Relaxed structures: Pm-3m KMgF3(110) on I41/amd TaBO4(100)

3 cells of KMgF3(110) on 2 of TaBO4(100), with [1-10] along [001]; the film is strained by +4.7% and −1.8% in the plane and −0.6% along its normal. The learned potential PET-MAD placed the film on the substrate, for up to three pairs of terminations. DFT then relaxed up to 6 Å on each side of the interface, with the rest of the substrate held and the rest of the film rigid, and the same atoms of each slab alone.

The interface (24 B, 63 F, 21 K, 21 Mg, 96 O and 24 Ta atoms), relaxed in r2SCAN+rVV10:
249
Lattice="5.4864 0 0 0 12.4062 0 0 0 51.2" pbc="T T F"
O 5.196 0 6.785
O 4.406 3.1 6.784
O 5.196 6.203 6.785
O 4.406 9.304 6.784
O 3.119 1.083 7.735
O 0.998 2.015 7.733
B 5.465 3.099 7.741
O 0.997 4.185 7.731
O 3.12 5.117 7.734
B 4.138 6.201 7.743
O 3.119 7.286 7.735
O 0.998 8.218 7.733
B 5.465 9.302 7.741
O 0.997 10.388 7.731
O 3.12 11.32 7.734
B 4.138 12.405 7.743
Ta 2.833 3.101 7.916
Ta 1.284 6.201 7.917
Ta 2.833 9.304 7.916
Ta 1.284 12.404 7.917
O 5.026 -0.001 9.016
O 4.577 3.1 9.017
O 5.026 6.202 9.016
O 4.577 9.303 9.017
O 2.346 3.103 9.868
O 1.769 6.202 9.869
O 2.346 9.306 9.868
O 1.769 12.405 9.869
B 2.739 -0.001 10.989
Ta 5.477 0 10.985
O 3.693 1.11 10.993
O 0.422 1.991 10.995
B 1.377 3.101 10.989
Ta 4.126 3.101 10.984
O 0.422 4.211 10.994
O 3.693 5.092 10.993
B 2.739 6.202 10.989
Ta 5.477 6.203 10.985
O 3.693 7.313 10.993
O 0.422 8.194 10.995
B 1.377 9.304 10.989
Ta 4.126 9.304 10.984
O 0.422 10.414 10.994
O 3.693 11.295 10.993
O 1.782 0 12.096
O 2.333 3.102 12.096
O 1.782 6.203 12.096
O 2.333 9.305 12.096
O 5.076 0 12.977
O 4.526 3.102 12.977
O 5.076 6.203 12.977
O 4.526 9.305 12.977
Ta 1.372 0 14.087
B 4.115 0 14.087
O 3.154 1.111 14.087
O 0.961 1.991 14.087
B 0 3.102 14.087
Ta 2.743 3.102 14.087
O 0.961 4.212 14.087
O 3.154 5.093 14.087
Ta 1.372 6.203 14.087
B 4.115 6.203 14.087
O 3.154 7.314 14.087
O 0.961 8.194 14.087
B 0 9.305 14.087
Ta 2.743 9.305 14.087
O 0.961 10.415 14.087
O 3.154 11.296 14.087
O 5.076 0 15.198
O 4.526 3.102 15.198
O 5.076 6.203 15.198
O 4.526 9.305 15.198
O 1.782 0 16.078
O 2.333 3.102 16.078
O 1.782 6.203 16.078
O 2.333 9.305 16.078
Ta 0 0 17.189
B 2.743 0 17.189
O 3.704 1.111 17.189
O 0.411 1.991 17.189
B 1.372 3.102 17.189
Ta 4.115 3.102 17.189
O 0.411 4.212 17.189
O 3.704 5.093 17.189
Ta 0 6.203 17.189
B 2.743 6.203 17.189
O 3.704 7.314 17.189
O 0.411 8.194 17.189
B 1.372 9.305 17.189
Ta 4.115 9.305 17.189
O 0.411 10.415 17.189
O 3.704 11.296 17.189
O 1.782 0 18.299
O 2.333 3.102 18.299
O 1.782 6.203 18.299
O 2.333 9.305 18.299
O 5.076 0 19.18
O 4.526 3.102 19.18
O 5.076 6.203 19.18
O 4.526 9.305 19.18
B 4.098 6.203 20.246
Ta 1.373 0 20.311
B 4.124 0 20.311
O 3.155 1.106 20.309
O 0.953 1.988 20.3
Ta 2.737 3.094 20.299
B 5.479 3.102 20.298
O 0.957 4.209 20.294
O 3.161 5.088 20.259
Ta 1.383 6.203 20.262
O 3.161 7.318 20.259
O 0.957 8.198 20.294
Ta 2.737 9.312 20.299
B 5.479 9.305 20.298
O 0.953 10.418 20.3
O 3.155 11.301 20.309
O 5.09 0 21.436
O 4.506 3.091 21.408
O 5.079 6.203 21.351
O 4.506 9.316 21.408
O 1.827 6.204 22.201
O 1.783 0 22.339
O 2.319 3.069 22.293
O 2.319 9.338 22.293
Ta 0.012 6.204 23.24
O 0.381 4.216 23.276
O 0.381 8.191 23.276
Ta 4.065 3.115 23.406
O 3.707 5.13 23.446
B 2.675 6.204 23.429
O 3.707 7.277 23.446
Ta 4.065 9.293 23.406
Ta 0.055 0.001 23.459
B 2.731 0.001 23.494
O 3.721 1.116 23.459
B 1.383 3.155 23.459
B 1.383 9.252 23.459
O 3.721 11.291 23.459
O 0.395 2.019 23.563
O 0.395 10.388 23.563
O 1.601 6.204 24.41
O 2.325 3.257 24.537
O 2.325 9.151 24.537
O 1.838 0.001 24.618
F 4.646 3.61 25.319
F 4.646 8.798 25.319
F 4.898 0.001 25.401
Mg 3.102 4.01 26.437
Mg 3.102 8.399 26.437
Mg 3.15 0.001 26.489
F 3.253 6.205 26.484
K 0.52 1.975 26.608
K 0.52 10.433 26.608
F 3.159 1.97 26.726
K 0.355 6.205 26.712
F 3.159 10.439 26.726
F 1.656 4.149 27.736
F 1.657 8.26 27.737
F 1.72 0.001 27.861
F 4.424 4.144 27.945
F 4.425 8.265 27.945
F 4.479 0.001 27.994
Mg 0.405 0.002 29.312
K 3.169 2.047 29.331
F 0.425 2.078 29.315
Mg 0.385 4.122 29.281
F 0.412 6.205 29.306
K 3.146 6.205 29.259
Mg 0.385 8.288 29.281
F 0.425 10.331 29.316
K 3.169 10.362 29.331
F 1.81 4.142 30.633
F 1.81 8.268 30.633
F 1.799 0.002 30.675
F 4.552 0.002 30.732
F 4.546 4.136 30.715
F 4.546 8.273 30.715
Mg 3.146 0.002 32.084
K 0.403 2.069 32.084
F 3.146 2.069 32.084
Mg 3.146 4.137 32.084
K 0.403 6.205 32.084
F 3.146 6.205 32.084
Mg 3.146 8.273 32.084
K 0.403 10.34 32.084
F 3.146 10.34 32.084
F 1.775 0.002 33.473
F 4.518 0.002 33.473
F 1.775 4.137 33.473
F 4.518 4.137 33.473
F 1.775 8.273 33.473
F 4.518 8.273 33.473
Mg 0.403 0.002 34.862
F 0.403 2.069 34.862
K 3.146 2.069 34.862
Mg 0.403 4.137 34.862
F 0.403 6.205 34.862
K 3.146 6.205 34.862
Mg 0.403 8.273 34.862
F 0.403 10.34 34.862
K 3.146 10.34 34.862
F 1.775 0.002 36.251
F 4.518 0.002 36.251
F 1.775 4.137 36.251
F 4.518 4.137 36.251
F 1.775 8.273 36.251
F 4.518 8.273 36.251
Mg 3.146 0.002 37.639
K 0.403 2.069 37.639
F 3.146 2.069 37.639
Mg 3.146 4.137 37.639
K 0.403 6.205 37.639
F 3.146 6.205 37.639
Mg 3.146 8.273 37.639
K 0.403 10.34 37.639
F 3.146 10.34 37.639
F 1.775 0.002 39.028
F 4.518 0.002 39.028
F 1.775 4.137 39.028
F 4.518 4.137 39.028
F 1.775 8.273 39.028
F 4.518 8.273 39.028
Mg 0.392 0.003 40.436
F 0.411 2.07 40.427
K 3.123 2.068 40.391
Mg 0.392 4.138 40.436
F 0.411 6.205 40.427
K 3.123 6.203 40.391
Mg 0.392 8.274 40.436
F 0.411 10.34 40.427
K 3.123 10.339 40.391
F 4.374 0.001 41.657
F 4.374 4.137 41.657
F 4.374 8.272 41.657
F 1.589 0.003 42.01
F 1.589 4.139 42.01
F 1.589 8.274 42.01
Mg 3.173 0.002 43.12
Mg 3.173 4.137 43.12
Mg 3.173 8.273 43.12
F 2.95 2.071 43.188
F 2.95 6.207 43.188
F 2.95 10.342 43.188
K 0.23 2.073 43.422
K 0.23 6.208 43.422
K 0.23 10.343 43.422
F 4.503 0.003 44.417
F 4.503 4.139 44.417
F 4.503 8.274 44.417

The strained slab of Pm-3m KMgF3(110) alone (63 F, 21 K and 21 Mg atoms), relaxed in r2SCAN+rVV10:
105
Lattice="5.4864 0 0 0 12.4062 0 0 0 33.6" pbc="T T F"
F 4.534 0.003 7.272
F 4.534 4.139 7.272
F 4.535 8.272 7.272
K 0.239 2.072 8.222
K 0.239 6.206 8.231
K 0.239 10.341 8.222
Mg 3.177 0.002 8.536
F 2.962 2.07 8.475
Mg 3.176 4.138 8.536
F 2.961 6.206 8.476
Mg 3.176 8.273 8.536
F 2.962 10.341 8.475
F 1.566 0.002 9.61
F 1.565 4.137 9.61
F 1.566 8.274 9.611
F 4.34 0.002 10.037
F 4.341 4.138 10.036
F 4.341 8.272 10.036
Mg 0.397 0.002 11.209
F 0.413 2.07 11.217
Mg 0.397 4.137 11.209
F 0.414 6.205 11.216
Mg 0.397 8.273 11.209
F 0.413 10.34 11.217
K 3.134 2.069 11.267
K 3.135 6.205 11.268
K 3.134 10.339 11.267
F 1.84 0.002 12.547
F 1.84 4.137 12.547
F 1.84 8.272 12.547
F 4.592 0.002 12.692
F 4.591 4.137 12.692
F 4.591 8.272 12.692
Mg 3.156 0.001 14.016
K 0.413 2.069 14.016
F 3.156 2.069 14.016
Mg 3.156 4.137 14.016
K 0.413 6.204 14.016
F 3.156 6.204 14.016
Mg 3.156 8.272 14.016
K 0.413 10.34 14.016
F 3.156 10.34 14.016
F 1.784 0.001 15.404
F 4.527 0.001 15.404
F 1.784 4.137 15.404
F 4.527 4.137 15.404
F 1.784 8.272 15.404
F 4.527 8.272 15.404
Mg 0.413 0.001 16.793
F 0.413 2.069 16.793
K 3.156 2.069 16.793
Mg 0.413 4.137 16.793
F 0.413 6.204 16.793
K 3.156 6.204 16.793
Mg 0.413 8.272 16.793
F 0.413 10.34 16.793
K 3.156 10.34 16.793
F 1.784 0.001 18.182
F 4.527 0.001 18.182
F 1.784 4.137 18.182
F 4.527 4.137 18.182
F 1.784 8.272 18.182
F 4.527 8.272 18.182
Mg 3.156 0.001 19.571
K 0.413 2.069 19.571
F 3.156 2.069 19.571
Mg 3.156 4.137 19.571
K 0.413 6.204 19.571
F 3.156 6.204 19.571
Mg 3.156 8.272 19.571
K 0.413 10.34 19.571
F 3.156 10.34 19.571
F 1.784 0.001 20.959
F 4.527 0.001 20.959
F 1.784 4.137 20.959
F 4.527 4.137 20.959
F 1.784 8.272 20.959
F 4.527 8.272 20.959
K 3.132 2.067 22.322
K 3.132 6.203 22.322
K 3.132 10.338 22.322
Mg 0.402 0.002 22.367
F 0.421 2.069 22.359
Mg 0.402 4.138 22.367
F 0.421 6.205 22.359
Mg 0.402 8.273 22.367
F 0.421 10.34 22.359
F 4.384 0.001 23.589
F 4.384 4.136 23.589
F 4.384 8.272 23.589
F 1.598 0.003 23.942
F 1.598 4.138 23.942
F 1.598 8.274 23.942
Mg 3.183 0.002 25.051
F 2.96 2.071 25.119
Mg 3.183 4.137 25.051
F 2.96 6.206 25.119
Mg 3.183 8.272 25.051
F 2.96 10.342 25.119
K 0.239 2.072 25.354
K 0.239 6.207 25.354
K 0.239 10.343 25.354
F 4.513 0.003 26.348
F 4.513 4.138 26.348
F 4.513 8.274 26.348
